Relaxed structures from a DFT study of interstitial Mo at the 30° Shockley partial in Si (Fd-3m)

They can include metastable forms and reference structures, such as a clean host or a free molecule. Learned potentials proposed many of the starting structures, and made any amorphous part.

The defect in the dipole's cell (MoSi576, charge +1, net moment 1 μB), relaxed in r2SCAN:
577
Lattice="20.5541 -18.8822 0.9265 19.5229 18.8822 -0.7957 0 0 15.3992" pbc="T T T"
Si 11.995 9.025 -0.317
Si 27.568 9.824 -0.265
Si 16.501 5.888 -0.15
Si 25.383 6.67 -0.178
Si 25.363 9.02 -0.185
Si 14.234 9.81 -0.201
Si 14.267 12.177 -0.174
Si 16.55 3.532 -0.085
Si 23.226 3.529 -0.075
Si 23.173 5.882 -0.127
Si 18.726 6.667 -0.123
Si 18.708 9.023 -0.137
Si 20.932 9.806 -0.134
Si 20.941 12.162 -0.103
Si 23.16 12.948 -0.131
Si 16.508 12.954 -0.111
Si 23.194 15.305 -0.064
Si 21.018 2.741 -0.048
Si 16.566 15.313 -0.037
Si 18.807 16.107 -0.014
Si 12.38 -0.412 0.14
Si 18.913 -0.397 0.081
Si 14.551 0.389 0.068
Si 21.117 0.387 0.061
Si 12.422 -2.779 0.266
Si 25.767 -2.754 0.257
Si 28.071 -6.718 0.438
Si 10.288 -6.035 0.435
Si 10.284 -3.727 0.436
Si 30.338 -3.383 0.431
Si 30.331 -5.884 0.538
Si 8.049 -6.726 0.555
Si 5.878 -2.774 0.671
Si 32.621 -2.729 0.825
Si 5.952 -0.393 0.85
Si 3.788 0.408 0.942
Si 39.553 -0.407 1.069
Si 37.363 0.399 1.122
Si 4.064 2.762 1.164
Si 6.332 3.526 1.245
Si 32.819 -0.38 1.282
Si 6.376 5.891 1.321
Si 33.117 3.609 1.434
Si 33.134 5.948 1.48
Si 8.627 6.639 1.522
Si 30.909 2.871 1.649
Si 28.702 6.718 1.607
Si 28.689 9.056 1.63
Si 10.872 9.835 1.576
Si 9.186 -0.625 1.717
Si 10.95 2.692 1.681
Si 13.137 5.878 1.682
Si 26.507 5.895 1.733
Si 15.358 9.03 1.738
Si 24.254 9.798 1.75
Si 24.351 2.743 1.848
Si 13.173 3.515 1.763
Si 26.549 3.539 1.783
Si 19.843 5.881 1.81
Si 15.368 6.668 1.759
Si 22.06 6.663 1.799
Si 22.039 9.016 1.787
Si 17.591 9.809 1.785
Si 24.255 12.148 1.775
Si 17.611 12.168 1.816
Si 19.84 12.953 1.831
Si 28.833 -0.383 1.946
Si 24.476 0.389 1.937
Si 17.679 2.744 1.863
Si 19.897 3.526 1.867
Si 19.89 15.31 1.904
Si 22.115 16.106 1.885
Si 15.596 -0.399 2.042
Si 22.271 -0.399 1.976
Si 11.246 0.366 2.037
Si 17.801 0.392 2.004
Si 17.966 -16.114 2.097
Si 20.192 -15.319 2.08
Si 20.178 -3.535 2.112
Si 15.725 -2.753 2.128
Si 22.396 -2.751 2.118
Si 20.24 -12.962 2.152
Si 15.823 -12.157 2.205
Si 22.47 -12.179 2.169
Si 15.822 -9.808 2.23
Si 22.487 -9.819 2.198
Si 18.038 -9.026 2.193
Si 24.721 -9.043 2.246
Si 18.013 -6.673 2.18
Si 24.71 -6.68 2.227
Si 13.57 -5.905 2.243
Si 20.23 -5.889 2.172
Si 13.527 -3.552 2.192
Si 26.904 -3.524 2.222
Si 11.388 -9.065 2.348
Si 26.938 -5.88 2.31
Si 9.17 -2.885 2.328
Si 29.124 -2.71 2.306
Si 30.892 0.61 2.261
Si 29.2 -9.862 2.406
Si 11.375 -6.727 2.371
Si 31.471 -6.657 2.493
Si 6.943 -5.957 2.5
Si 6.961 -3.618 2.547
Si 33.721 -5.9 2.671
Si 33.755 -3.539 2.744
Si 7.257 0.364 2.698
Si 36.021 -2.771 2.82
Si 2.717 -0.407 2.861
Si 0.527 0.399 2.913
Si 36.292 -0.416 3.039
Si 34.127 0.382 3.129
Si 7.478 2.704 3.153
Si 34.201 2.764 3.308
Si 32.029 6.718 3.424
Si 9.748 3.43 3.539
Si 29.794 3.717 3.54
Si 9.754 5.821 3.48
Si 29.789 6.025 3.542
Si 11.994 9.033 3.534
Si 11.987 6.649 3.578
Si 27.582 9.81 3.584
Si 14.318 2.736 3.729
Si 27.655 2.772 3.711
Si 16.495 5.884 3.701
Si 23.183 5.882 3.72
Si 18.721 6.665 3.727
Si 25.394 6.671 3.668
Si 18.707 9.022 3.712
Si 25.37 9.022 3.662
Si 14.233 9.812 3.653
Si 20.931 9.807 3.715
Si 14.261 12.18 3.686
Si 20.948 12.164 3.744
Si 16.501 12.956 3.745
Si 23.169 12.951 3.716
Si 27.694 0.405 3.837
Si 21.027 2.742 3.8
Si 16.543 3.526 3.767
Si 23.235 3.528 3.772
Si 16.551 15.315 3.822
Si 23.216 15.309 3.781
Si 18.791 16.107 3.842
Si 18.955 -0.395 3.919
Si 25.523 -0.397 3.91
Si 14.438 0.386 3.95
Si 21.159 0.39 3.898
Si 21.276 -16.115 3.998
Si 16.885 -15.314 4.045
Si 23.518 -15.323 4.023
Si 19.056 -2.749 4.026
Si 12.226 -0.429 4.048
Si 16.918 -12.957 4.112
Si 23.575 -12.964 4.097
Si 19.137 -12.172 4.086
Si 19.145 -9.815 4.115
Si 21.369 -9.034 4.119
Si 21.348 -6.678 4.104
Si 16.901 -5.891 4.106
Si 23.574 -5.898 4.133
Si 16.848 -3.539 4.052
Si 23.524 -3.542 4.065
Si 12.415 -2.775 4.123
Si 25.742 -2.744 4.106
Si 25.817 -12.19 4.163
Si 12.509 -9.833 4.244
Si 25.842 -9.823 4.185
Si 14.714 -9.028 4.165
Si 14.692 -6.679 4.156
Si 28.081 -9.041 4.299
Si 28.089 -6.661 4.255
Si 10.245 -5.915 4.293
Si 10.225 -3.554 4.3
Si 30.348 -3.446 4.295
Si 8.046 -6.726 4.407
Si 30.321 -5.83 4.358
Si 5.919 -2.793 4.514
Si 6.133 -0.43 4.637
Si 32.632 -2.73 4.66
Si 3.925 0.391 4.745
Si 30.936 0.612 4.717
Si 32.988 -0.401 5.028
Si 39.494 -0.407 4.958
Si 37.302 0.398 5.023
Si 4.084 2.755 5.003
Si 6.347 3.518 5.078
Si 6.385 5.886 5.161
Si 33.135 3.614 5.253
Si 33.141 5.951 5.324
Si 30.934 2.865 5.37
Si 8.63 6.645 5.364
Si 10.872 9.843 5.431
Si 10.923 2.679 5.546
Si 13.128 5.871 5.533
Si 28.698 6.723 5.504
Si 28.689 9.059 5.504
Si 13.158 3.502 5.617
Si 26.542 3.548 5.635
Si 26.501 5.9 5.592
Si 15.362 6.66 5.611
Si 22.062 6.663 5.645
Si 15.357 9.023 5.588
Si 22.038 9.015 5.635
Si 17.591 9.805 5.634
Si 24.253 9.797 5.597
Si 24.25 12.145 5.629
Si 28.986 -0.353 5.689
Si 17.685 2.746 5.708
Si 24.345 2.746 5.707
Si 19.9 3.528 5.713
Si 19.846 5.882 5.657
Si 17.617 12.164 5.662
Si 19.845 12.952 5.677
Si 19.896 15.309 5.746
Si 22.124 16.107 5.725
Si 15.632 -0.4 5.846
Si 17.827 0.393 5.824
Si 24.441 0.393 5.83
Si 20.184 -15.318 5.937
Si 22.246 -0.401 5.854
Si 17.956 -16.115 5.956
Si 20.236 -12.961 6.005
Si 22.465 -12.174 6.021
Si 22.486 -9.815 6.048
Si 18.039 -9.025 6.044
Si 18.011 -6.673 6.033
Si 20.227 -5.89 6.021
Si 13.534 -3.556 6.041
Si 20.173 -3.536 5.964
Si 15.731 -2.754 5.97
Si 22.388 -2.753 5.969
Si 11.089 0.347 5.988
Si 15.827 -12.154 6.05
Si 15.823 -9.805 6.08
Si 24.719 -9.034 6.096
Si 24.711 -6.671 6.072
Si 13.576 -5.908 6.085
Si 26.944 -5.878 6.148
Si 26.917 -3.51 6.061
Si 29.15 -2.683 6.14
Si 11.389 -9.067 6.174
Si 11.379 -6.731 6.172
Si 29.2 -9.853 6.252
Si 31.449 -6.656 6.314
Si 9.144 -2.874 6.306
Si 6.937 -5.96 6.354
Si 6.944 -3.623 6.425
Si 33.693 -5.894 6.525
Si 33.732 -3.526 6.605
Si 35.996 -2.762 6.68
Si 2.779 -0.405 6.657
Si 0.587 0.399 6.723
Si 7.091 0.393 6.652
Si 36.157 -0.399 6.935
Si 9.142 -0.622 6.961
Si 33.95 0.424 7.04
Si 7.448 2.723 7.022
Si 34.161 2.786 7.165
Si 9.745 5.83 7.332
Si 32.032 6.717 7.271
Si 9.732 3.441 7.394
Si 29.851 3.549 7.373
Si 29.832 5.909 7.383
Si 11.984 6.647 7.43
Si 11.996 9.028 7.378
Si 27.568 9.825 7.433
Si 16.501 5.888 7.55
Si 25.381 6.674 7.519
Si 25.362 9.022 7.513
Si 14.234 9.811 7.501
Si 14.268 12.179 7.519
Si 27.848 0.421 7.628
Si 14.332 2.737 7.574
Si 27.662 2.768 7.553
Si 16.551 3.532 7.615
Si 23.226 3.531 7.624
Si 23.173 5.883 7.573
Si 18.726 6.667 7.577
Si 18.708 9.024 7.563
Si 20.932 9.805 7.566
Si 20.94 12.162 7.597
Si 23.16 12.948 7.569
Si 16.508 12.955 7.586
Si 23.195 15.304 7.635
Si 25.635 -0.391 7.726
Si 21.018 2.742 7.651
Si 16.558 15.314 7.662
Si 18.802 16.108 7.686
Si 21.29 -16.115 7.84
Si 12.38 -0.412 7.84
Si 18.913 -0.397 7.781
Si 14.551 0.389 7.767
Si 21.117 0.388 7.759
Si 16.864 -15.316 7.9
Si 23.53 -15.324 7.863
Si 23.581 -12.965 7.94
Si 19.132 -12.174 7.937
Si 16.84 -3.536 7.905
Si 23.527 -3.535 7.91
Si 19.048 -2.75 7.878
Si 25.75 -2.741 7.94
Si 16.909 -12.958 7.963
Si 25.823 -12.195 8.006
Si 19.145 -9.816 7.965
Si 25.843 -9.826 8.03
Si 14.708 -9.032 8.015
Si 21.369 -9.032 7.969
Si 14.682 -6.682 8.009
Si 21.349 -6.675 7.951
Si 16.892 -5.89 7.957
Si 23.574 -5.892 7.976
Si 12.423 -2.779 7.966
Si 12.495 -9.818 8.094
Si 28.081 -9.041 8.149
Si 28.081 -6.66 8.104
Si 10.289 -6.035 8.135
Si 10.284 -3.727 8.136
Si 30.31 -5.821 8.185
Si 30.328 -3.431 8.154
Si 8.049 -6.726 8.255
Si 5.878 -2.774 8.371
Si 32.599 -2.711 8.531
Si 5.952 -0.393 8.549
Si 3.788 0.409 8.642
Si 39.553 -0.407 8.768
Si 37.364 0.4 8.82
Si 4.064 2.763 8.864
Si 6.333 3.528 8.944
Si 32.827 -0.37 8.978
Si 6.376 5.893 9.019
Si 33.119 3.611 9.132
Si 33.136 5.949 9.179
Si 8.625 6.646 9.22
Si 30.908 2.881 9.343
Si 28.701 6.72 9.305
Si 28.689 9.058 9.33
Si 10.875 9.828 9.281
Si 9.186 -0.625 9.417
Si 10.95 2.692 9.379
Si 13.138 5.878 9.38
Si 26.504 5.905 9.431
Si 15.358 9.031 9.439
Si 24.254 9.799 9.449
Si 24.35 2.747 9.549
Si 13.174 3.515 9.461
Si 26.544 3.554 9.476
Si 19.843 5.881 9.51
Si 15.368 6.668 9.459
Si 22.06 6.663 9.499
Si 22.039 9.016 9.487
Si 17.591 9.809 9.485
Si 24.255 12.148 9.475
Si 17.607 12.169 9.516
Si 19.837 12.953 9.531
Si 28.835 -0.376 9.636
Si 24.477 0.392 9.634
Si 17.68 2.744 9.562
Si 19.897 3.527 9.566
Si 19.889 15.31 9.602
Si 22.114 16.106 9.583
Si 15.596 -0.399 9.741
Si 22.272 -0.398 9.674
Si 11.246 0.366 9.736
Si 17.802 0.392 9.703
Si 17.966 -16.114 9.796
Si 20.192 -15.319 9.779
Si 20.177 -3.534 9.812
Si 15.726 -2.753 9.828
Si 22.394 -2.75 9.815
Si 20.24 -12.962 9.851
Si 15.824 -12.156 9.904
Si 22.47 -12.179 9.868
Si 15.822 -9.807 9.929
Si 22.486 -9.819 9.897
Si 18.038 -9.025 9.892
Si 24.718 -9.04 9.943
Si 18.014 -6.672 9.879
Si 24.699 -6.678 9.916
Si 13.571 -5.905 9.943
Si 20.23 -5.889 9.868
Si 13.528 -3.552 9.892
Si 26.893 -3.521 9.9
Si 30.895 0.621 9.947
Si 11.389 -9.064 10.048
Si 26.921 -5.875 9.989
Si 9.17 -2.885 10.028
Si 29.112 -2.708 10.017
Si 29.196 -9.85 10.104
Si 11.376 -6.726 10.071
Si 31.495 -6.669 10.096
Si 6.943 -5.957 10.199
Si 6.962 -3.619 10.246
Si 33.726 -5.892 10.369
Si 33.742 -3.529 10.441
Si 7.256 0.363 10.397
Si 36.014 -2.768 10.522
Si 2.717 -0.407 10.56
Si 0.526 0.399 10.613
Si 36.294 -0.414 10.739
Si 34.129 0.386 10.829
Si 7.477 2.704 10.851
Si 34.202 2.767 11.008
Si 32.03 6.718 11.123
Si 9.748 3.428 11.236
Si 29.795 3.721 11.236
Si 9.754 5.818 11.175
Si 29.789 6.03 11.241
Si 11.995 9.027 11.235
Si 11.988 6.644 11.278
Si 27.583 9.81 11.284
Si 14.318 2.736 11.428
Si 27.65 2.791 11.401
Si 16.495 5.884 11.4
Si 23.183 5.883 11.421
Si 18.721 6.665 11.427
Si 25.393 6.674 11.369
Si 18.707 9.022 11.411
Si 25.369 9.024 11.364
Si 14.231 9.813 11.354
Si 20.931 9.807 11.415
Si 14.254 12.182 11.387
Si 20.946 12.164 11.443
Si 16.498 12.955 11.447
Si 23.169 12.95 11.416
Si 27.68 0.426 11.507
Si 21.026 2.743 11.5
Si 16.544 3.526 11.466
Si 23.234 3.529 11.472
Si 16.552 15.315 11.519
Si 23.216 15.308 11.48
Si 18.791 16.107 11.54
Si 18.956 -0.395 11.619
Si 25.521 -0.399 11.609
Si 14.438 0.386 11.649
Si 21.16 0.39 11.597
Si 21.276 -16.116 11.697
Si 16.886 -15.312 11.744
Si 23.518 -15.323 11.722
Si 19.057 -2.748 11.727
Si 12.226 -0.429 11.747
Si 16.918 -12.956 11.811
Si 23.574 -12.964 11.796
Si 19.138 -12.171 11.785
Si 19.144 -9.815 11.814
Si 21.369 -9.034 11.818
Si 21.343 -6.677 11.803
Si 16.902 -5.891 11.806
Si 23.566 -5.89 11.819
Si 16.849 -3.538 11.753
Si 23.524 -3.536 11.764
Si 12.416 -2.775 11.823
Si 25.749 -2.751 11.789
Si 25.817 -12.192 11.862
Si 12.51 -9.832 11.944
Si 25.841 -9.824 11.882
Si 14.714 -9.028 11.864
Si 14.693 -6.679 11.856
Si 28.081 -6.676 11.907
Si 28.081 -9.049 12.01
Si 10.245 -5.915 11.992
Si 30.372 -5.904 11.968
Si 10.225 -3.555 12
Si 30.361 -3.448 11.99
Si 8.046 -6.726 12.107
Si 5.919 -2.793 12.213
Si 6.132 -0.431 12.336
Si 32.632 -2.731 12.375
Si 3.924 0.389 12.445
Si 30.957 0.632 12.395
Si 32.992 -0.398 12.73
Si 39.493 -0.407 12.658
Si 37.301 0.4 12.723
Si 4.082 2.753 12.703
Si 6.346 3.514 12.777
Si 6.382 5.881 12.86
Si 33.141 3.618 12.954
Si 33.143 5.955 13.025
Si 30.938 2.878 13.07
Si 8.63 6.629 13.062
Si 10.865 9.824 13.133
Si 10.923 2.679 13.245
Si 13.128 5.868 13.234
Si 28.698 6.721 13.205
Si 28.688 9.059 13.204
Si 13.158 3.5 13.316
Si 26.541 3.546 13.336
Si 26.501 5.901 13.292
Si 15.362 6.66 13.309
Si 22.062 6.663 13.345
Si 15.358 9.023 13.287
Si 22.038 9.016 13.335
Si 17.591 9.804 13.334
Si 24.253 9.797 13.299
Si 24.25 12.145 13.329
Si 28.985 -0.284 13.352
Si 17.684 2.746 13.408
Si 24.344 2.745 13.407
Si 19.9 3.528 13.413
Si 19.845 5.882 13.357
Si 17.615 12.164 13.362
Si 19.844 12.952 13.377
Si 19.897 15.309 13.445
Si 22.124 16.107 13.424
Si 15.632 -0.4 13.546
Si 17.827 0.393 13.524
Si 24.442 0.389 13.531
Si 20.184 -15.318 13.636
Si 22.245 -0.4 13.554
Si 17.956 -16.113 13.656
Si 20.236 -12.959 13.704
Si 15.829 -12.152 13.75
Si 22.467 -12.175 13.721
Si 22.484 -9.814 13.748
Si 18.039 -9.024 13.744
Si 18.012 -6.671 13.734
Si 20.229 -5.889 13.723
Si 13.534 -3.556 13.741
Si 20.176 -3.535 13.665
Si 15.73 -2.754 13.67
Si 22.392 -2.752 13.671
Si 11.089 0.347 13.687
Si 15.824 -9.804 13.78
Si 24.723 -9.044 13.797
Si 24.676 -6.674 13.773
Si 13.576 -5.908 13.785
Si 26.923 -3.475 13.752
Si 29.201 -9.876 13.946
Si 11.389 -9.068 13.874
Si 11.379 -6.731 13.872
Si 26.906 -5.92 13.853
Mo 29.209 -5.049 13.898
Si 29.168 -2.577 13.875
Si 31.479 -6.685 14
Si 9.144 -2.875 14.005
Si 6.937 -5.96 14.054
Si 6.943 -3.623 14.125
Si 33.7 -5.884 14.235
Si 33.75 -3.524 14.304
Si 36.008 -2.761 14.38
Si 2.779 -0.406 14.357
Si 0.586 0.398 14.422
Si 7.091 0.392 14.351
Si 36.156 -0.397 14.635
Si 9.141 -0.622 14.661
Si 33.947 0.421 14.746
Si 7.448 2.722 14.722
Si 34.161 2.785 14.868
Si 9.746 5.825 15.033
Si 32.031 6.716 14.972
Si 9.733 3.437 15.093
Si 29.854 3.543 15.078
Si 29.832 5.906 15.085
Si 11.984 6.645 15.13
Si 27.664 2.763 15.249
Si 27.845 0.408 15.336
Si 14.331 2.736 15.274
Si 25.632 -0.4 15.427
Si 21.289 -16.117 15.54
Si 16.864 -15.317 15.6
Si 23.529 -15.328 15.562
Si 23.578 -12.969 15.64
Si 19.132 -12.174 15.638
Si 16.84 -3.536 15.604
Si 23.534 -3.532 15.612
Si 19.048 -2.75 15.578
Si 16.909 -12.959 15.663
Si 25.821 -12.204 15.706
Si 19.144 -9.816 15.665
Si 25.841 -9.836 15.733
Si 14.708 -9.033 15.715
Si 21.369 -9.033 15.671
Si 14.681 -6.683 15.709
Si 21.348 -6.676 15.654
Si 16.892 -5.89 15.657
Si 23.574 -5.888 15.696
Si 12.494 -9.819 15.794
Si 28.086 -9.081 15.842
